Relaxed crystal structures

Ga3SeS2 (C2/m), relaxed in r2SCAN:
{"group": "C2/m", "cell": {"a": 9.216, "b": 12.014, "c": 7.485, "beta": 70.21}, "sites": [["Ga", "4i", 0.008, 0, 0.3351], ["Ga", "8j", 0.8321, 0.1701, 0.9943], ["Se", "4i", 0.7248, 0, 0.9079], ["S", "8j", 0.9213, 0.1674, 0.2506]]}

BiGa3S6 (R3), relaxed in r2SCAN:
{"group": "R3", "cell": {"a": 9.817, "c": 9.079}, "sites": [["Bi", "3a", 0, 0, 0.464], ["Ga", "9b", 0.1731, 0.9547, 0.0617], ["S", "9b", 0.2012, 0.9494, 0.3254], ["S", "9b", 0.2499, 0.1975, 0.9916]]}

YGa3S6 (R3), relaxed in r2SCAN:
{"group": "R3", "cell": {"a": 10.656, "c": 6.889}, "sites": [["Y", "3a", 0, 0, 0.595], ["Ga", "9b", 0.1597, 0.9474, 0.0223], ["S", "9b", 0.2072, 0.0199, 0.3385], ["S", "9b", 0.2148, 0.1629, 0.871]]}

BeGa2S4 (Pc), relaxed in r2SCAN:
{"group": "Pn", "cell": {"a": 7.209, "b": 6.309, "c": 5.973, "beta": 89.94}, "sites": [["Ga", "2a", 0.125, 0.8422, 0], ["Ga", "2a", 0.3751, 0.3292, -0.0014], ["Be", "2a", 0.6238, 0.8355, -0.0007], ["S", "2a", 0.1327, 0.8482, 0.3835], ["S", "2a", 0.3625, 0.3279, 0.382], ["S", "2a", 0.6162, 0.8246, 0.3556], ["S", "2a", 0.8864, 0.3291, 0.3726]]}
